Relaxed structures from a DFT study of an adlayer of atomic N on Si-terminated CoSi2(111)

They can include metastable forms and reference structures, such as a clean host or a free molecule. Learned potentials proposed many of the starting structures, and made any amorphous part.

A slab (Co36N6Si72), relaxed in rev-vdW-DF2 with the first 54 atoms held:
114
Lattice="11.3475 0 0 -5.6737 9.8272 0 0 0 25" pbc="T T F"
Si 0 2.184 6
Si 3.783 2.184 6
Si 7.565 2.184 6
Si -1.891 5.46 6
Si 1.891 5.46 6
Si 5.674 5.46 6
Si -3.782 8.735 6
Si 0 8.735 6
Si 3.783 8.735 6
Co 1.891 1.092 6.772
Co 5.674 1.092 6.772
Co 9.456 1.092 6.772
Co 0 4.368 6.772
Co 3.783 4.368 6.772
Co 7.565 4.368 6.772
Co -1.891 7.643 6.772
Co 1.891 7.643 6.772
Co 5.674 7.643 6.772
Si 0 0 7.544
Si 3.783 0 7.544
Si 7.565 0 7.544
Si -1.891 3.276 7.544
Si 1.891 3.276 7.544
Si 5.674 3.276 7.544
Si -3.783 6.552 7.544
Si 0 6.552 7.544
Si 3.783 6.552 7.544
Si 1.891 1.092 9.088
Si 5.674 1.092 9.088
Si 9.456 1.092 9.088
Si 0 4.368 9.088
Si 3.783 4.368 9.088
Si 7.565 4.368 9.088
Si -1.891 7.643 9.088
Si 1.891 7.643 9.088
Si 5.674 7.643 9.088
Co 0 0 9.861
Co 3.783 0 9.861
Co 7.565 0 9.861
Co -1.891 3.276 9.861
Co 1.891 3.276 9.861
Co 5.674 3.276 9.861
Co -3.783 6.552 9.861
Co 0 6.552 9.861
Co 3.783 6.552 9.861
Si 0 2.184 10.633
Si 3.783 2.184 10.633
Si 7.565 2.184 10.633
Si -1.891 5.46 10.633
Si 1.891 5.46 10.633
Si 5.674 5.46 10.633
Si -3.782 8.735 10.633
Si 0 8.735 10.633
Si 3.783 8.735 10.633
Si 0.021 6.595 12.125
Si 0.005 0.025 12.173
Si 3.809 0.043 12.184
Si 7.526 0.036 12.202
Si 2.026 3.23 12.191
Si 9.367 3.181 12.176
Si 5.714 3.256 12.195
Si 3.773 6.519 12.191
Si 7.496 6.595 12.157
Co -2.007 5.476 12.814
Co -0.035 8.711 12.931
Co -3.765 8.776 12.937
Co 3.748 8.76 12.893
Co 0.074 2.198 12.999
Co 5.677 5.44 12.974
Co 3.876 2.181 13.136
Co 1.907 5.409 13.05
Co 7.535 2.178 13.209
Si -0.111 4.413 13.157
Si -1.925 7.598 13.694
Si 1.88 7.665 13.74
Si 5.65 7.676 13.657
Si 1.964 1.075 13.774
Si 9.489 1.106 13.798
Si 7.568 4.394 13.827
Si 5.709 0.989 13.869
Si 3.847 4.353 13.857
Si -1.646 5.315 14.996
Si 3.785 8.738 15.144
Co 0.395 4.216 15.2
Si -0.08 8.54 15.184
Si -3.705 8.69 15.206
Si 0.191 1.927 15.281
Si 2.178 5.608 15.315
Si 5.797 5.561 15.254
Si 3.914 1.959 15.453
Si 7.744 2.228 15.613
Co 5.654 7.706 15.905
Co 9.68 1.159 16.104
Co -1.842 7.291 16.086
Co 1.769 7.669 16.097
Co 5.858 0.667 16.18
Co 1.999 0.99 16.225
Co 7.91 4.568 16.217
Co 3.894 4.54 16.304
N 5.033 2.631 16.61
Si -1.369 3.437 16.651
Si 0.093 6.068 16.663
Si -1.867 9.531 16.765
Si 1.839 3.34 16.872
N 7.655 0.96 16.96
Si 3.854 6.772 16.977
Si 5.999 3.925 17.136
Si -3.841 6.868 17.052
N 0.205 4.255 17.222
Si -5.219 9.582 17.496
Si 3.054 9.546 17.596
N 2.75 7.875 17.8
N 10.255 0.393 17.922
N 6.361 7.879 17.861

A slab (Co36N6Si72), relaxed in rev-vdW-DF2 with the first 54 atoms held:
114
Lattice="11.3475 0 0 -5.6737 9.8272 0 0 0 25" pbc="T T F"
Si 0 2.184 6
Si 3.783 2.184 6
Si 7.565 2.184 6
Si -1.891 5.46 6
Si 1.891 5.46 6
Si 5.674 5.46 6
Si -3.782 8.735 6
Si 0 8.735 6
Si 3.783 8.735 6
Co 1.891 1.092 6.772
Co 5.674 1.092 6.772
Co 9.456 1.092 6.772
Co 0 4.368 6.772
Co 3.783 4.368 6.772
Co 7.565 4.368 6.772
Co -1.891 7.643 6.772
Co 1.891 7.643 6.772
Co 5.674 7.643 6.772
Si 0 0 7.544
Si 3.783 0 7.544
Si 7.565 0 7.544
Si -1.891 3.276 7.544
Si 1.891 3.276 7.544
Si 5.674 3.276 7.544
Si -3.783 6.552 7.544
Si 0 6.552 7.544
Si 3.783 6.552 7.544
Si 1.891 1.092 9.088
Si 5.674 1.092 9.088
Si 9.456 1.092 9.088
Si 0 4.368 9.088
Si 3.783 4.368 9.088
Si 7.565 4.368 9.088
Si -1.891 7.643 9.088
Si 1.891 7.643 9.088
Si 5.674 7.643 9.088
Co 0 0 9.861
Co 3.783 0 9.861
Co 7.565 0 9.861
Co -1.891 3.276 9.861
Co 1.891 3.276 9.861
Co 5.674 3.276 9.861
Co -3.783 6.552 9.861
Co 0 6.552 9.861
Co 3.783 6.552 9.861
Si 0 2.184 10.633
Si 3.783 2.184 10.633
Si 7.565 2.184 10.633
Si -1.891 5.46 10.633
Si 1.891 5.46 10.633
Si 5.674 5.46 10.633
Si -3.782 8.735 10.633
Si 0 8.735 10.633
Si 3.783 8.735 10.633
Si 5.67 9.814 12.131
Si 7.547 0.054 12.152
Si 1.902 3.242 12.199
Si -1.881 3.286 12.183
Si 5.726 3.261 12.202
Si 0.032 6.546 12.183
Si 3.766 6.475 12.162
Si 7.567 6.525 12.186
Si -1.876 9.803 12.176
Co 3.713 8.705 12.819
Co 3.835 2.143 12.935
Co 0.039 8.749 12.933
Co -0.02 2.132 12.971
Co 1.883 5.426 12.982
Co -1.871 5.471 12.962
Co -3.795 8.738 12.99
Co 7.609 2.205 13.092
Co 5.664 5.41 13.069
Si 5.603 7.609 13.475
Si 9.465 1.041 13.699
Si 1.915 1.138 13.699
Si 3.763 4.308 13.715
Si -1.812 7.66 13.71
Si 5.706 1.095 13.774
Si 0.001 4.323 13.771
Si 7.595 4.423 13.806
Si 1.895 7.6 13.755
Si 3.786 8.73 15.028
Si -1.821 5.584 15.228
Si 0.15 8.762 15.217
Si -3.404 8.852 15.193
Si -0.067 2.153 15.293
Si 3.862 2.163 15.256
Si 1.793 5.471 15.316
Si 7.71 2.305 15.352
Si 5.867 5.72 15.433
Co 5.918 8.1 15.578
Co 1.89 1.083 16.032
Co 3.768 4.343 16.003
Co 5.828 1.101 16.132
Co -0.071 4.25 16.1
Co 1.929 7.638 16.095
Co -1.69 7.77 16.079
Co 7.718 4.526 16.223
Si 1.96 3.24 16.562
Si 3.866 0.139 16.744
Co 9.473 2.352 16.739
Si 5.748 3.331 16.662
N 7.718 1.141 16.767
N 4.656 5.774 16.766
Si 0.033 6.519 16.905
Si -3.762 6.963 16.871
Si 3.137 9.704 17.169
Si 0.397 0.028 17.275
Si 4.482 7.371 17.272
N 10.216 0.751 17.632
N 6.121 8.036 17.631
Si -1.854 4.333 17.689
N 3.024 8.099 17.796
N -0.385 5.186 17.919

A slab (Co36N9Si72), relaxed in rev-vdW-DF2 with the first 54 atoms held:
117
Lattice="11.3475 0 0 -5.6737 9.8272 0 0 0 25" pbc="T T F"
Si 0 2.184 6
Si 3.783 2.184 6
Si 7.565 2.184 6
Si -1.891 5.46 6
Si 1.891 5.46 6
Si 5.674 5.46 6
Si -3.782 8.735 6
Si 0 8.735 6
Si 3.783 8.735 6
Co 1.891 1.092 6.772
Co 5.674 1.092 6.772
Co 9.456 1.092 6.772
Co 0 4.368 6.772
Co 3.783 4.368 6.772
Co 7.565 4.368 6.772
Co -1.891 7.643 6.772
Co 1.891 7.643 6.772
Co 5.674 7.643 6.772
Si 0 0 7.544
Si 3.783 0 7.544
Si 7.565 0 7.544
Si -1.891 3.276 7.544
Si 1.891 3.276 7.544
Si 5.674 3.276 7.544
Si -3.783 6.552 7.544
Si 0 6.552 7.544
Si 3.783 6.552 7.544
Si 1.891 1.092 9.088
Si 5.674 1.092 9.088
Si 9.456 1.092 9.088
Si 0 4.368 9.088
Si 3.783 4.368 9.088
Si 7.565 4.368 9.088
Si -1.891 7.643 9.088
Si 1.891 7.643 9.088
Si 5.674 7.643 9.088
Co 0 0 9.861
Co 3.783 0 9.861
Co 7.565 0 9.861
Co -1.891 3.276 9.861
Co 1.891 3.276 9.861
Co 5.674 3.276 9.861
Co -3.783 6.552 9.861
Co 0 6.552 9.861
Co 3.783 6.552 9.861
Si 0 2.184 10.633
Si 3.783 2.184 10.633
Si 7.565 2.184 10.633
Si -1.891 5.46 10.633
Si 1.891 5.46 10.633
Si 5.674 5.46 10.633
Si -3.782 8.735 10.633
Si 0 8.735 10.633
Si 3.783 8.735 10.633
Si 3.795 0.021 12.187
Si 0.015 0.074 12.18
Si 5.696 3.216 12.189
Si 9.429 3.217 12.197
Si 1.967 3.263 12.209
Si 0.002 6.533 12.163
Si 7.542 6.548 12.159
Si 3.813 6.586 12.167
Si 1.872 9.808 12.176
Co -1.933 5.417 12.886
Co 5.658 5.436 12.915
Co 1.943 5.481 12.902
Co -3.796 8.761 12.896
Co 3.817 8.793 12.928
Co 0.027 2.251 12.974
Co -0.022 8.698 12.983
Co 3.851 2.146 13.118
Co 7.574 2.091 13.096
Si -1.942 7.622 13.601
Si 7.504 4.31 13.706
Si 0.019 4.455 13.69
Si 5.685 7.628 13.707
Si 1.934 7.687 13.683
Si 5.715 0.993 13.845
Si 1.879 1.097 13.783
Si 3.781 4.372 13.789
Si 9.541 1.131 13.866
Si -2.101 5.397 15.093
Si 1.954 5.628 15.144
Si -3.855 8.727 15.139
Si 5.653 5.466 15.178
Si -0.017 8.467 15.249
Si 3.898 8.697 15.173
Si 0.024 2.472 15.285
Si 3.621 2.268 15.395
Si 7.718 2.091 15.455
Co -1.952 7.532 15.854
Co 0.041 4.783 15.99
Co 1.922 7.732 15.994
Co 1.718 1.214 16.093
Co 7.53 4.275 16.07
Co 5.739 7.6 16.059
Co 9.753 1.266 16.224
Co 3.668 4.639 16.162
Co 6.099 0.568 16.303
N 0.09 6.803 16.432
N 4.962 2.032 16.486
N -1.043 9.26 16.628
Si 1.857 3.45 16.703
Si 7.47 6.418 16.833
N 7.831 0.784 16.868
Si -1.843 3.516 16.891
Si 5.587 3.596 16.873
Si 3.89 6.728 17.058
Si -5.391 9.357 17.42
Si -2.5 9.032 17.464
Si -0.974 6.292 17.717
Si 3.117 9.413 17.659
N -0.88 4.618 17.843
N -2.466 7.255 17.838
N 1.849 0.135 17.877
N 2.73 7.777 17.859
N 10.259 0.332 18.048

A slab (Co36N9Si72), relaxed in rev-vdW-DF2 with the first 54 atoms held:
117
Lattice="11.3475 0 0 -5.6737 9.8272 0 0 0 25" pbc="T T F"
Si 0 2.184 6
Si 3.783 2.184 6
Si 7.565 2.184 6
Si -1.891 5.46 6
Si 1.891 5.46 6
Si 5.674 5.46 6
Si -3.782 8.735 6
Si 0 8.735 6
Si 3.783 8.735 6
Co 1.891 1.092 6.772
Co 5.674 1.092 6.772
Co 9.456 1.092 6.772
Co 0 4.368 6.772
Co 3.783 4.368 6.772
Co 7.565 4.368 6.772
Co -1.891 7.643 6.772
Co 1.891 7.643 6.772
Co 5.674 7.643 6.772
Si 0 0 7.544
Si 3.783 0 7.544
Si 7.565 0 7.544
Si -1.891 3.276 7.544
Si 1.891 3.276 7.544
Si 5.674 3.276 7.544
Si -3.783 6.552 7.544
Si 0 6.552 7.544
Si 3.783 6.552 7.544
Si 1.891 1.092 9.088
Si 5.674 1.092 9.088
Si 9.456 1.092 9.088
Si 0 4.368 9.088
Si 3.783 4.368 9.088
Si 7.565 4.368 9.088
Si -1.891 7.643 9.088
Si 1.891 7.643 9.088
Si 5.674 7.643 9.088
Co 0 0 9.861
Co 3.783 0 9.861
Co 7.565 0 9.861
Co -1.891 3.276 9.861
Co 1.891 3.276 9.861
Co 5.674 3.276 9.861
Co -3.783 6.552 9.861
Co 0 6.552 9.861
Co 3.783 6.552 9.861
Si 0 2.184 10.633
Si 3.783 2.184 10.633
Si 7.565 2.184 10.633
Si -1.891 5.46 10.633
Si 1.891 5.46 10.633
Si 5.674 5.46 10.633
Si -3.782 8.735 10.633
Si 0 8.735 10.633
Si 3.783 8.735 10.633
Si 0.019 0.046 12.178
Si 1.956 3.229 12.204
Si 5.677 3.199 12.191
Si 9.439 3.291 12.18
Si 0.034 6.573 12.184
Si 3.818 6.552 12.17
Si 7.554 6.557 12.162
Si -1.845 9.798 12.195
Si 1.911 9.808 12.191
Co -0.01 2.252 12.938
Co 1.949 5.439 12.89
Co 5.672 5.406 12.903
Co -1.907 5.505 12.924
Co -3.775 8.748 12.928
Co 3.825 8.739 12.928
Co 7.579 2.139 12.966
Co 0.039 8.731 13.043
Co 3.824 2.088 13.08
Si 1.826 1.083 13.749
Si 3.789 4.294 13.741
Si 7.549 4.323 13.703
Si 0.024 4.47 13.693
Si 1.925 7.625 13.722
Si 5.706 7.601 13.694
Si 9.484 1.088 13.782
Si -1.892 7.7 13.767
Si 5.728 1.053 13.854
Si 5.653 5.437 15.142
Si -2.054 5.516 15.125
Si -0.095 2.467 15.209
Si 2.07 5.49 15.174
Si 3.864 8.605 15.166
Si -3.81 8.696 15.211
Si 7.703 2.172 15.266
Si 3.645 2.037 15.409
Si 0.105 8.679 15.443
Co 1.605 1.19 16.049
Co 7.56 4.367 16.04
Co 0.033 4.781 15.985
Co 1.934 7.547 16.005
Co 5.725 7.547 16.02
Co 9.657 1.26 16.103
Co 3.72 4.265 16.07
Co -1.84 7.766 16.118
Co 5.992 1.067 16.185
Si 1.721 3.369 16.587
N -0.018 6.809 16.607
N 4.841 2.462 16.668
N 1.198 9.375 16.82
Si -1.893 3.45 16.874
Si 7.493 6.46 16.918
Si 5.734 3.878 17.213
Si 4.205 6.504 17.314
Si 5.641 9.376 17.301
Si -2.624 9.657 17.298
Si 2.744 9.031 17.559
N 9.764 0.217 17.802
N -0.83 4.419 17.849
N 4.472 4.895 17.84
Si -1.056 6.096 17.797
N 1.466 0.185 17.855
N -2.516 6.957 17.909
N 2.825 7.359 17.876

A slab (Co36N9Si72), relaxed in rev-vdW-DF2 with the first 54 atoms held:
117
Lattice="11.3475 0 0 -5.6737 9.8272 0 0 0 25" pbc="T T F"
Si 0 2.184 6
Si 3.783 2.184 6
Si 7.565 2.184 6
Si -1.891 5.46 6
Si 1.891 5.46 6
Si 5.674 5.46 6
Si -3.782 8.735 6
Si 0 8.735 6
Si 3.783 8.735 6
Co 1.891 1.092 6.772
Co 5.674 1.092 6.772
Co 9.456 1.092 6.772
Co 0 4.368 6.772
Co 3.783 4.368 6.772
Co 7.565 4.368 6.772
Co -1.891 7.643 6.772
Co 1.891 7.643 6.772
Co 5.674 7.643 6.772
Si 0 0 7.544
Si 3.783 0 7.544
Si 7.565 0 7.544
Si -1.891 3.276 7.544
Si 1.891 3.276 7.544
Si 5.674 3.276 7.544
Si -3.783 6.552 7.544
Si 0 6.552 7.544
Si 3.783 6.552 7.544
Si 1.891 1.092 9.088
Si 5.674 1.092 9.088
Si 9.456 1.092 9.088
Si 0 4.368 9.088
Si 3.783 4.368 9.088
Si 7.565 4.368 9.088
Si -1.891 7.643 9.088
Si 1.891 7.643 9.088
Si 5.674 7.643 9.088
Co 0 0 9.861
Co 3.783 0 9.861
Co 7.565 0 9.861
Co -1.891 3.276 9.861
Co 1.891 3.276 9.861
Co 5.674 3.276 9.861
Co -3.783 6.552 9.861
Co 0 6.552 9.861
Co 3.783 6.552 9.861
Si 0 2.184 10.633
Si 3.783 2.184 10.633
Si 7.565 2.184 10.633
Si -1.891 5.46 10.633
Si 1.891 5.46 10.633
Si 5.674 5.46 10.633
Si -3.782 8.735 10.633
Si 0 8.735 10.633
Si 3.783 8.735 10.633
Si 0.034 0.037 12.187
Si 3.835 0.009 12.188
Si 7.606 0.013 12.193
Si 5.7 3.209 12.21
Si 9.391 3.244 12.208
Si 1.939 3.261 12.198
Si 0.026 6.544 12.162
Si 3.818 6.562 12.164
Si 7.56 6.553 12.159
Co -0.019 2.248 12.931
Co 5.667 5.437 12.91
Co -1.912 5.467 12.913
Co 1.945 5.472 12.906
Co -3.733 8.743 12.922
Co 0.053 8.725 12.906
Co 3.834 8.743 12.936
Co 3.816 2.151 13.053
Co 7.543 2.095 13.209
Si 1.847 1.098 13.712
Si 7.535 4.345 13.693
Si 0.021 4.458 13.69
Si 5.733 7.63 13.699
Si -1.836 7.655 13.718
Si 1.942 7.653 13.733
Si 9.499 1.081 13.846
Si 3.784 4.335 13.761
Si 5.638 1.008 13.892
Si -2.047 5.436 15.12
Si -0.072 2.431 15.194
Si 1.993 5.524 15.16
Si 5.676 5.464 15.155
Si 0.108 8.636 15.167
Si 3.911 8.617 15.187
Si -3.71 8.653 15.182
Si 3.684 2.074 15.387
Si 7.534 1.956 15.67
Co 1.642 1.169 16.006
Co 7.541 4.273 16.032
Co 0.03 4.752 16.02
Co 5.835 7.583 16.031
Co 3.645 4.353 16.112
Co -1.687 7.631 16.079
Co 1.901 7.575 16.063
Co 5.397 0.76 16.228
Co 9.768 1.143 16.174
Si 1.723 3.331 16.602
N 0.11 6.7 16.718
N 4.738 2.595 16.76
Si -1.869 3.381 16.834
N 7.699 0.708 16.928
Si 7.585 6.434 16.87
Si -2.289 9.697 16.997
Si 5.683 3.968 17.239
Si 4.222 6.695 17.307
Si -5.329 9.351 17.41
Si 3.089 9.355 17.596
N 1.89 0.218 17.789
N 4.43 5.067 17.813
N 2.866 7.675 17.837
N -0.845 4.333 17.855
Si -1.008 6.021 17.85
N -2.437 6.936 17.879
N 10.249 0.273 17.985

A slab (Co36N11Si72), relaxed in rev-vdW-DF2 with the first 54 atoms held:
119
Lattice="11.3475 0 0 -5.6737 9.8272 0 0 0 25" pbc="T T F"
Si 0 2.184 6
Si 3.783 2.184 6
Si 7.565 2.184 6
Si -1.891 5.46 6
Si 1.891 5.46 6
Si 5.674 5.46 6
Si -3.782 8.735 6
Si 0 8.735 6
Si 3.783 8.735 6
Co 1.891 1.092 6.772
Co 5.674 1.092 6.772
Co 9.456 1.092 6.772
Co 0 4.368 6.772
Co 3.783 4.368 6.772
Co 7.565 4.368 6.772
Co -1.891 7.643 6.772
Co 1.891 7.643 6.772
Co 5.674 7.643 6.772
Si 0 0 7.544
Si 3.783 0 7.544
Si 7.565 0 7.544
Si -1.891 3.276 7.544
Si 1.891 3.276 7.544
Si 5.674 3.276 7.544
Si -3.783 6.552 7.544
Si 0 6.552 7.544
Si 3.783 6.552 7.544
Si 1.891 1.092 9.088
Si 5.674 1.092 9.088
Si 9.456 1.092 9.088
Si 0 4.368 9.088
Si 3.783 4.368 9.088
Si 7.565 4.368 9.088
Si -1.891 7.643 9.088
Si 1.891 7.643 9.088
Si 5.674 7.643 9.088
Co 0 0 9.861
Co 3.783 0 9.861
Co 7.565 0 9.861
Co -1.891 3.276 9.861
Co 1.891 3.276 9.861
Co 5.674 3.276 9.861
Co -3.783 6.552 9.861
Co 0 6.552 9.861
Co 3.783 6.552 9.861
Si 0 2.184 10.633
Si 3.783 2.184 10.633
Si 7.565 2.184 10.633
Si -1.891 5.46 10.633
Si 1.891 5.46 10.633
Si 5.674 5.46 10.633
Si -3.782 8.735 10.633
Si 0 8.735 10.633
Si 3.783 8.735 10.633
Si -3.774 6.588 12.113
Si 0.02 0.034 12.162
Si 3.778 0.084 12.194
Si 5.749 3.189 12.212
Si 9.416 3.169 12.203
Si 2.013 3.259 12.209
Si 0.005 6.54 12.152
Si 3.786 6.469 12.155
Si 1.896 9.819 12.199
Co 0.035 2.283 12.942
Co -1.913 5.391 12.894
Co 1.865 5.422 12.917
Co 5.762 5.408 12.852
Co 3.75 8.649 12.886
Co -0.054 8.731 13.018
Co -3.791 8.825 13.07
Co 3.907 2.238 13.306
Co 7.655 2.012 13.431
Si -1.947 7.56 13.48
Si 7.582 4.271 13.611
Si 5.679 7.603 13.583
Si 1.811 7.669 13.749
Si 9.663 0.929 13.802
Si 5.715 1.005 13.778
Si 1.926 1.286 13.829
Si -0.046 4.449 13.775
Si 3.82 4.494 13.82
Si 6.002 5.539 15.057
Si 1.765 5.6 15.143
Si 3.788 8.338 15.133
Si -2.115 5.373 15.177
Si -0.724 8.783 15.203
Si -4.369 9.256 15.224
Si 0.035 2.44 15.258
Si 4.263 2.24 15.617
Co -2.778 7.668 15.556
Si 8.122 1.602 15.698
Co 7.51 3.836 15.902
Co 3.925 5.711 15.853
Co 5.762 7.592 15.91
Co 10.399 0.456 15.954
Co -0.049 4.666 16.236
Co 1.983 7.509 16.156
Co 1.553 1.314 16.297
N 5.654 2.78 16.534
N 2.903 2.604 16.618
N 0.164 8.171 16.617
Si -1.777 3.345 16.799
Co 5.482 0.34 16.872
N 7.391 0.594 16.926
Si -0.889 6.752 16.941
Si 2.416 4.197 17.049
Si 5.435 4.36 17.181
Si 7.264 6.654 17.377
Si -2.381 9.334 17.376
Si 3.034 9.504 17.532
N 6.989 4.971 17.627
N -2.461 7.469 17.618
Si 4.141 6.887 17.72
Si 5.92 9.353 17.824
N 3.918 5.071 17.864
N 1.81 0.17 17.96
N 2.795 7.878 18.002
N 10.158 0.39 18.078
N 5.813 7.561 18.073

A slab (Co36N11Si72), relaxed in rev-vdW-DF2 with the first 54 atoms held:
119
Lattice="11.3475 0 0 -5.6737 9.8272 0 0 0 25" pbc="T T F"
Si 0 2.184 6
Si 3.783 2.184 6
Si 7.565 2.184 6
Si -1.891 5.46 6
Si 1.891 5.46 6
Si 5.674 5.46 6
Si -3.782 8.735 6
Si 0 8.735 6
Si 3.783 8.735 6
Co 1.891 1.092 6.772
Co 5.674 1.092 6.772
Co 9.456 1.092 6.772
Co 0 4.368 6.772
Co 3.783 4.368 6.772
Co 7.565 4.368 6.772
Co -1.891 7.643 6.772
Co 1.891 7.643 6.772
Co 5.674 7.643 6.772
Si 0 0 7.544
Si 3.783 0 7.544
Si 7.565 0 7.544
Si -1.891 3.276 7.544
Si 1.891 3.276 7.544
Si 5.674 3.276 7.544
Si -3.783 6.552 7.544
Si 0 6.552 7.544
Si 3.783 6.552 7.544
Si 1.891 1.092 9.088
Si 5.674 1.092 9.088
Si 9.456 1.092 9.088
Si 0 4.368 9.088
Si 3.783 4.368 9.088
Si 7.565 4.368 9.088
Si -1.891 7.643 9.088
Si 1.891 7.643 9.088
Si 5.674 7.643 9.088
Co 0 0 9.861
Co 3.783 0 9.861
Co 7.565 0 9.861
Co -1.891 3.276 9.861
Co 1.891 3.276 9.861
Co 5.674 3.276 9.861
Co -3.783 6.552 9.861
Co 0 6.552 9.861
Co 3.783 6.552 9.861
Si 0 2.184 10.633
Si 3.783 2.184 10.633
Si 7.565 2.184 10.633
Si -1.891 5.46 10.633
Si 1.891 5.46 10.633
Si 5.674 5.46 10.633
Si -3.782 8.735 10.633
Si 0 8.735 10.633
Si 3.783 8.735 10.633
Si 11.309 0.034 12.144
Si -3.739 6.549 12.139
Si 3.819 6.535 12.138
Si 3.843 0.085 12.189
Si 9.425 3.117 12.223
Si 1.9 3.218 12.184
Si 5.758 3.284 12.21
Si 0.008 6.566 12.165
Si 1.805 9.818 12.214
Co 1.905 5.425 12.824
Co -1.815 5.344 12.857
Co 3.726 8.716 12.869
Co -3.744 8.849 12.858
Co 3.874 2.268 13.067
Co 5.752 5.512 13.061
Co -0.1 8.682 13.126
Co -0.009 2.114 13.151
Co 7.475 2.05 13.323
Si 3.838 4.438 13.639
Si 5.715 7.75 13.573
Si 0.104 4.357 13.74
Si -2.041 7.53 13.679
Si 1.835 7.679 13.691
Si 9.413 1.034 13.843
Si 1.993 1.183 13.771
Si 7.693 4.232 13.758
Si 5.572 0.975 13.953
Si 2.037 5.607 14.975
Si -1.722 5.321 15.087
Si 6.564 5.837 15.141
Si 3.858 8.426 15.077
Si -3.88 9.008 15.109
Si 3.914 2.431 15.428
Si -0.558 8.589 15.399
Si 0.369 2.507 15.454
Co 10.822 0.492 15.601
Co 4.297 5.73 15.565
Si 7.104 2.192 15.786
Co -2.839 7.123 15.851
Co 5.84 7.773 15.902
Co 2.062 7.481 16.043
Co 2.139 1.159 16.114
Co 7.93 4.362 16.153
Co 0.464 4.608 16.157
N 5.441 2.761 16.412
Co 5.009 0.677 16.493
N 0.199 7.571 16.59
N 7.277 0.777 16.788
Si 2.662 4.166 16.806
Si 5.582 4.411 17.029
Si -1.495 3.806 17.155
Si -1.036 6.604 17.283
Si 2.968 9.705 17.259
Si 4.173 7.027 17.5
N 10.178 0.585 17.599
N 4.03 5.191 17.555
Si -5.416 9.458 17.64
Si 7.232 6.685 17.687
Si -2.311 9.371 17.668
N 2.865 8.065 17.818
N 1.819 0.248 17.907
N 6.919 5.014 17.906
N -0.597 5.077 17.901
N -2.484 7.512 17.907
N 5.787 7.693 18.079

A slab (Co36N11Si72), relaxed in rev-vdW-DF2 with the first 54 atoms held:
119
Lattice="11.3475 0 0 -5.6737 9.8272 0 0 0 25" pbc="T T F"
Si 0 2.184 6
Si 3.783 2.184 6
Si 7.565 2.184 6
Si -1.891 5.46 6
Si 1.891 5.46 6
Si 5.674 5.46 6
Si -3.782 8.735 6
Si 0 8.735 6
Si 3.783 8.735 6
Co 1.891 1.092 6.772
Co 5.674 1.092 6.772
Co 9.456 1.092 6.772
Co 0 4.368 6.772
Co 3.783 4.368 6.772
Co 7.565 4.368 6.772
Co -1.891 7.643 6.772
Co 1.891 7.643 6.772
Co 5.674 7.643 6.772
Si 0 0 7.544
Si 3.783 0 7.544
Si 7.565 0 7.544
Si -1.891 3.276 7.544
Si 1.891 3.276 7.544
Si 5.674 3.276 7.544
Si -3.783 6.552 7.544
Si 0 6.552 7.544
Si 3.783 6.552 7.544
Si 1.891 1.092 9.088
Si 5.674 1.092 9.088
Si 9.456 1.092 9.088
Si 0 4.368 9.088
Si 3.783 4.368 9.088
Si 7.565 4.368 9.088
Si -1.891 7.643 9.088
Si 1.891 7.643 9.088
Si 5.674 7.643 9.088
Co 0 0 9.861
Co 3.783 0 9.861
Co 7.565 0 9.861
Co -1.891 3.276 9.861
Co 1.891 3.276 9.861
Co 5.674 3.276 9.861
Co -3.783 6.552 9.861
Co 0 6.552 9.861
Co 3.783 6.552 9.861
Si 0 2.184 10.633
Si 3.783 2.184 10.633
Si 7.565 2.184 10.633
Si -1.891 5.46 10.633
Si 1.891 5.46 10.633
Si 5.674 5.46 10.633
Si -3.782 8.735 10.633
Si 0 8.735 10.633
Si 3.783 8.735 10.633
Si 0.013 6.519 12.148
Si -3.761 6.561 12.144
Si 3.845 0.048 12.194
Si -0.01 0.09 12.175
Si 9.388 3.134 12.206
Si 1.992 3.245 12.187
Si 5.721 3.247 12.232
Si 3.853 6.585 12.155
Si 1.792 9.809 12.205
Co -1.871 5.358 12.832
Co 1.963 5.459 12.819
Co 3.755 8.819 12.893
Co -3.762 8.857 12.883
Co 0.029 2.247 12.963
Co 5.739 5.505 13.081
Co -0.109 8.6 13.118
Co 3.878 2.179 13.22
Co 7.513 2.033 13.331
Si 0.104 4.424 13.642
Si 5.673 7.766 13.62
Si 3.84 4.379 13.704
Si -2.063 7.524 13.749
Si 1.903 7.688 13.678
Si 1.921 1.179 13.797
Si 7.646 4.216 13.768
Si 5.642 0.88 13.94
Si 9.56 1.127 13.956
Si -1.795 5.251 15.006
Si 2.029 5.602 14.983
Si 3.869 8.674 15.131
Si -3.834 8.916 15.108
Si 0.215 2.436 15.242
Si 6.51 5.87 15.156
Si -0.158 8.18 15.406
Si 4.099 2.06 15.585
Co 4.267 5.773 15.557
Si 7.121 2.243 15.799
Co -2.974 6.996 15.908
Co 5.777 7.829 15.946
Co 0.266 4.691 15.995
Co 2.06 7.571 15.991
Co 1.688 1.089 16.184
Co 7.961 4.39 16.223
Co 10.384 0.773 16.328
N 5.496 2.822 16.359
Co 5.328 0.227 16.484
N 0.129 6.792 16.516
N 2.841 2.593 16.622
N 7.143 0.762 16.766
Si -1.596 3.067 16.866
Si 2.426 4.199 16.938
Si 5.459 4.419 17.007
Si 2.855 9.665 17.125
Si -1.281 6.121 17.291
Si -2.276 9.03 17.346
N 3.901 5.183 17.527
Si 4.1 7.034 17.5
N -0.969 4.476 17.704
Si 7.138 6.602 17.744
Si -5.315 9.447 17.697
N 2.784 8.073 17.832
N 2.001 0.022 17.908
N 6.82 4.929 17.898
N -2.505 7.253 17.965
N 5.729 7.65 18.102
